Relaxed surfaces of AlNi4 (P4/mmm)

Miller indices refer to the conventional cell with roughly a = 3.5 Å, c = 17.6 Å. A slab's termination, or an adsorbate's site, needn't be the most stable one. Unless it was free, the lattice is the bulk crystal's, which may come from another functional.

A (001) slab (4 Al and 16 Ni atoms, net moment 6.6 μB), relaxed in r2SCAN with the first 8 atoms held:
20
Lattice="3.5176 0 0 0 3.5176 0 0 0 29.7942" pbc="T T F"
Al 0 0 12.202
Ni 1.759 1.759 12.188
Ni 1.759 0 13.959
Ni 0 1.759 13.959
Al 0 0 15.733
Ni 1.759 1.759 15.726
Ni 1.759 0 17.496
Ni 0 1.759 17.496
Ni 1.759 0 7.047
Ni 0 1.759 7.047
Ni 0 0 8.675
Ni 1.759 1.759 8.698
Ni 1.759 0 10.421
Ni 0 1.759 10.421
Al 0 0 19.26
Ni 1.759 1.759 19.268
Ni 1.759 0 21.019
Ni 0 1.759 21.019
Ni 1.759 1.759 22.724
Al 0 0 22.753

A (001) slab (4 Al and 16 Ni atoms, net moment 6.6 μB), relaxed in r2SCAN with the first 8 atoms held:
20
Lattice="3.5176 0 0 0 3.5176 0 0 0 29.8059" pbc="T T F"
Ni 0 0 12.25
Ni 1.759 1.759 12.25
Ni 1.759 0 13.959
Ni 0 1.759 13.959
Ni 1.759 1.759 15.738
Al 0 0 15.752
Ni 1.759 0 17.51
Ni 0 1.759 17.51
Ni 1.759 0 7.062
Ni 0 1.759 7.062
Ni 1.759 1.759 8.744
Al 0 0 8.768
Ni 1.759 0 10.535
Ni 0 1.759 10.535
Al 0 0 19.278
Ni 1.759 1.759 19.279
Ni 1.759 0 21.033
Ni 0 1.759 21.033
Ni 1.759 1.759 22.738
Al 0 0 22.765

A (101) slab (12 Al and 48 Ni atoms, net moment 21.2 μB), relaxed in r2SCAN with the first 22 atoms held:
60
Lattice="3.5176 0 0 0 17.941 0 0 0 24.3161" pbc="T T F"
Ni 1.759 6.26 10.439
Ni 1.759 15.171 10.428
Ni 0 7.936 10.774
Ni 0 16.906 10.774
Ni 1.759 0.701 11.121
Ni 1.759 9.612 11.11
Ni 0 2.433 11.468
Al 0 11.371 11.461
Ni 1.759 4.171 11.815
Ni 1.759 13.094 11.806
Ni 0 5.915 12.164
Al 0 14.833 12.153
Ni 1.759 7.591 12.499
Ni 1.759 16.562 12.499
Al 0 0.35 12.845
Ni 0 9.268 12.834
Ni 1.759 2.089 13.193
Ni 1.759 11.012 13.183
Al 0 3.812 13.537
Ni 0 12.749 13.53
Ni 1.759 5.57 13.889
Ni 1.759 14.481 13.877
Ni 1.759 6.962 7.151
Ni 0 17.669 7.437
Ni 0 8.608 7.453
Ni 1.759 1.411 7.787
Ni 1.759 10.297 7.755
Al 0 12.042 8.017
Ni 0 3.133 8.082
Ni 1.759 4.853 8.35
Ni 1.759 13.744 8.416
Ni 0 6.566 8.697
Al 0 15.512 8.675
Ni 1.759 17.224 9.007
Ni 1.759 8.295 9.089
Al 0 1.048 9.436
Ni 0 9.984 9.411
Ni 1.759 2.801 9.743
Ni 1.759 11.707 9.747
Al 0 4.519 10.091
Ni 0 13.445 10.075
Ni 0 16.205 14.238
Ni 0 7.25 14.258
Ni 1.759 8.93 14.564
Ni 1.759 17.929 14.562
Ni 0 1.73 14.882
Al 0 10.669 14.876
Ni 1.759 12.396 15.238
Ni 1.759 3.518 15.289
Ni 0 5.222 15.577
Al 0 14.177 15.611
Ni 1.759 6.915 15.875
Ni 1.759 15.877 15.975
Ni 0 8.619 16.208
Al 0 17.615 16.263
Ni 1.759 1.408 16.554
Ni 1.759 10.335 16.564
Al 0 3.096 16.851
Ni 0 12.044 16.879
Ni 1.759 13.683 17.204

A (102) slab (16 Al and 64 Ni atoms, net moment 28.1 μB), relaxed in r2SCAN with the first 28 atoms held:
80
Lattice="3.5176 0 0 0 18.9473 0 0 0 26.7422" pbc="T T F"
Ni 0 7.796 11.223
Ni 1.759 17.325 11.246
Ni 1.759 3.968 11.587
Al 0 13.392 11.567
Ni 0 0.019 11.902
Ni 1.759 9.447 11.884
Ni 0 5.555 12.222
Ni 1.759 15.029 12.222
Ni 0 11.092 12.542
Ni 1.759 1.663 12.56
Ni 1.759 7.143 12.857
Al 0 16.666 12.876
Ni 0 3.315 13.22
Ni 1.759 12.733 13.198
Al 0 8.808 13.522
Ni 1.759 18.313 13.535
Ni 1.759 4.902 13.855
Ni 0 14.376 13.855
Al 0 0.997 14.187
Ni 1.759 10.439 14.175
Ni 0 6.49 14.49
Ni 1.759 16.019 14.512
Al 0 12.086 14.833
Ni 1.759 2.662 14.853
Ni 1.759 8.141 15.15
Ni 0 17.66 15.168
Ni 0 4.249 15.488
Ni 1.759 13.723 15.488
Al 0 11.401 7.131
Ni 1.759 2.004 7.181
Ni 0 17.09 7.415
Ni 1.759 7.512 7.467
Al 0 3.646 7.67
Ni 1.759 13.005 7.721
Ni 0 9.082 8.026
Ni 1.759 18.655 8.018
Al 0 14.717 8.261
Ni 1.759 5.235 8.351
Ni 0 1.314 8.628
Ni 1.759 10.71 8.594
Ni 0 6.823 8.91
Ni 1.759 16.338 8.89
Ni 1.759 2.976 9.318
Ni 0 12.424 9.298
Ni 1.759 8.459 9.622
Al 0 17.984 9.639
Ni 1.759 14.073 9.922
Ni 0 4.627 9.963
Ni 1.759 0.672 10.282
Al 0 10.127 10.266
Ni 1.759 6.217 10.587
Ni 0 15.691 10.575
Al 0 2.305 10.925
Ni 1.759 11.758 10.901
Ni 1.759 0.357 15.822
Ni 0 9.784 15.81
Ni 1.759 5.836 16.128
Al 0 15.358 16.157
Ni 0 2 16.457
Ni 1.759 11.422 16.461
Al 0 7.481 16.769
Ni 1.759 17.001 16.803
Ni 1.759 3.58 17.096
Ni 0 13.055 17.109
Ni 1.759 9.116 17.425
Al 0 18.65 17.411
Ni 0 5.215 17.777
Ni 1.759 14.737 17.829
Ni 1.759 1.381 18.136
Al 0 10.804 18.101
Ni 1.759 6.838 18.431
Ni 0 16.384 18.428
Ni 0 2.979 18.714
Ni 1.759 12.417 18.762
Ni 0 8.473 18.984
Ni 1.759 18.049 18.989
Ni 1.759 4.555 19.245
Al 0 14.061 19.287
Ni 0 0.736 19.588
Ni 1.759 10.034 19.579
